Relaxed structures from a DFT study of atomic Cl adsorbed on Rh(111)

They can include metastable forms and reference structures, such as a clean host or a free molecule. Learned potentials proposed many of the starting structures, and made any amorphous part.

A slab (ClRh64), relaxed in rev-vdW-DF2 with the first 32 atoms held:
65
Lattice="10.7803 0 0 -5.3901 9.336 0 0 0 22.5" pbc="T T F"
Rh 0 1.556 6
Rh 2.695 1.556 6
Rh 5.39 1.556 6
Rh 8.085 1.556 6
Rh -1.347 3.89 6
Rh 1.347 3.89 6
Rh 4.043 3.89 6
Rh 6.738 3.89 6
Rh -2.695 6.224 6
Rh 0 6.224 6
Rh 2.695 6.224 6
Rh 5.39 6.224 6
Rh -4.043 8.558 6
Rh -1.348 8.558 6
Rh 1.348 8.558 6
Rh 4.043 8.558 6
Rh 1.347 0.778 8.2
Rh 4.043 0.778 8.2
Rh 6.738 0.778 8.2
Rh 9.433 0.778 8.2
Rh 0 3.112 8.2
Rh 2.695 3.112 8.2
Rh 5.39 3.112 8.2
Rh 8.085 3.112 8.2
Rh -1.347 5.446 8.2
Rh 1.347 5.446 8.2
Rh 4.043 5.446 8.2
Rh 6.738 5.446 8.2
Rh -2.695 7.78 8.2
Rh 0 7.78 8.2
Rh 2.695 7.78 8.2
Rh 5.39 7.78 8.2
Rh -0.002 0.004 10.366
Rh 2.687 0.005 10.364
Rh 5.383 0.002 10.363
Rh 8.081 0.001 10.362
Rh -1.335 2.327 10.387
Rh 1.343 2.334 10.366
Rh 4.024 2.328 10.39
Rh 6.734 2.337 10.359
Rh -0.002 4.671 10.362
Rh 2.688 4.669 10.363
Rh 5.385 4.671 10.358
Rh 8.081 4.67 10.359
Rh -4.046 7.021 10.389
Rh -1.353 7.007 10.363
Rh 1.344 7.004 10.363
Rh 4.038 7.007 10.364
Rh 5.397 1.562 12.528
Rh 8.064 1.562 12.529
Rh -1.363 3.906 12.529
Rh 1.34 3.93 12.528
Rh 4.044 3.903 12.527
Rh 6.732 3.894 12.528
Rh -2.697 6.215 12.528
Rh -0.008 6.227 12.53
Rh 2.69 6.227 12.53
Rh 5.38 6.216 12.527
Rh -1.322 8.543 12.528
Rh 4.004 8.545 12.528
Rh 1.341 8.563 12.53
Rh -0.051 1.585 12.567
Rh 2.729 1.581 12.564
Rh -4.047 8.516 12.564
Cl 1.331 0.788 14.388

A slab (ClRh64), relaxed in rev-vdW-DF2 with the first 32 atoms held:
65
Lattice="10.7803 0 0 -5.3901 9.336 0 0 0 22.5" pbc="T T F"
Rh 0 1.556 6
Rh 2.695 1.556 6
Rh 5.39 1.556 6
Rh 8.085 1.556 6
Rh -1.347 3.89 6
Rh 1.347 3.89 6
Rh 4.043 3.89 6
Rh 6.738 3.89 6
Rh -2.695 6.224 6
Rh 0 6.224 6
Rh 2.695 6.224 6
Rh 5.39 6.224 6
Rh -4.043 8.558 6
Rh -1.348 8.558 6
Rh 1.348 8.558 6
Rh 4.043 8.558 6
Rh 1.347 0.778 8.2
Rh 4.043 0.778 8.2
Rh 6.738 0.778 8.2
Rh 9.433 0.778 8.2
Rh 0 3.112 8.2
Rh 2.695 3.112 8.2
Rh 5.39 3.112 8.2
Rh 8.085 3.112 8.2
Rh -1.347 5.446 8.2
Rh 1.347 5.446 8.2
Rh 4.043 5.446 8.2
Rh 6.738 5.446 8.2
Rh -2.695 7.78 8.2
Rh 0 7.78 8.2
Rh 2.695 7.78 8.2
Rh 5.39 7.78 8.2
Rh 10.77 0 10.358
Rh 1.342 2.343 10.358
Rh 4.038 2.338 10.365
Rh 6.732 2.337 10.364
Rh 9.424 2.339 10.362
Rh -0.006 4.681 10.379
Rh 2.692 4.681 10.376
Rh 5.385 4.67 10.362
Rh 8.08 4.67 10.363
Rh -1.344 6.997 10.377
Rh 1.342 7.005 10.358
Rh 4.031 6.998 10.375
Rh 6.732 7.003 10.365
Rh -2.692 9.334 10.356
Rh 0.006 9.335 10.377
Rh 2.681 9.335 10.379
Rh -0.005 1.561 12.523
Rh 2.686 1.561 12.524
Rh 5.381 1.573 12.53
Rh 8.08 1.572 12.529
Rh -1.363 3.888 12.529
Rh 1.343 3.861 12.519
Rh 4.045 3.889 12.531
Rh 6.731 3.896 12.53
Rh -2.714 6.226 12.53
Rh 5.394 6.226 12.53
Rh -4.05 8.566 12.524
Rh -1.387 8.582 12.522
Rh 4.066 8.578 12.518
Rh -0.03 6.22 12.578
Rh 2.709 6.216 12.582
Rh 1.338 8.585 12.577
Cl 1.352 7 14.434

A slab (ClRh64), relaxed in rev-vdW-DF2 with the first 32 atoms held:
65
Lattice="10.7803 0 0 -5.3901 9.336 0 0 0 22.5" pbc="T T F"
Rh 0 1.556 6
Rh 2.695 1.556 6
Rh 5.39 1.556 6
Rh 8.085 1.556 6
Rh -1.347 3.89 6
Rh 1.347 3.89 6
Rh 4.043 3.89 6
Rh 6.738 3.89 6
Rh -2.695 6.224 6
Rh 0 6.224 6
Rh 2.695 6.224 6
Rh 5.39 6.224 6
Rh -4.043 8.558 6
Rh -1.348 8.558 6
Rh 1.348 8.558 6
Rh 4.043 8.558 6
Rh 1.347 0.778 8.2
Rh 4.043 0.778 8.2
Rh 6.738 0.778 8.2
Rh 9.433 0.778 8.2
Rh 0 3.112 8.2
Rh 2.695 3.112 8.2
Rh 5.39 3.112 8.2
Rh 8.085 3.112 8.2
Rh -1.347 5.446 8.2
Rh 1.347 5.446 8.2
Rh 4.043 5.446 8.2
Rh 6.738 5.446 8.2
Rh -2.695 7.78 8.2
Rh 0 7.78 8.2
Rh 2.695 7.78 8.2
Rh 5.39 7.78 8.2
Rh 2.693 0.003 10.363
Rh 5.383 0 10.365
Rh 8.08 0.002 10.36
Rh 10.776 0.001 10.36
Rh 1.343 2.339 10.365
Rh 4.038 2.336 10.364
Rh 6.733 2.339 10.365
Rh -1.352 2.354 10.391
Rh -2.697 4.673 10.369
Rh -0.007 4.673 10.366
Rh 2.688 4.67 10.365
Rh 5.386 4.668 10.363
Rh -4.03 6.994 10.388
Rh -1.352 7.002 10.367
Rh 1.329 6.995 10.391
Rh 4.04 7.004 10.361
Rh -0.001 1.548 12.529
Rh 8.075 1.548 12.527
Rh 2.687 1.558 12.53
Rh 5.385 1.558 12.53
Rh 1.374 3.875 12.528
Rh 4.036 3.894 12.53
Rh 6.698 3.876 12.529
Rh 2.703 6.229 12.529
Rh 5.37 6.229 12.53
Rh -4.058 8.573 12.53
Rh -1.355 8.598 12.528
Rh 1.35 8.569 12.528
Rh 4.037 8.562 12.528
Rh -1.352 3.848 12.564
Rh 0.035 6.249 12.565
Rh -2.746 6.254 12.569
Cl -1.358 5.459 14.39
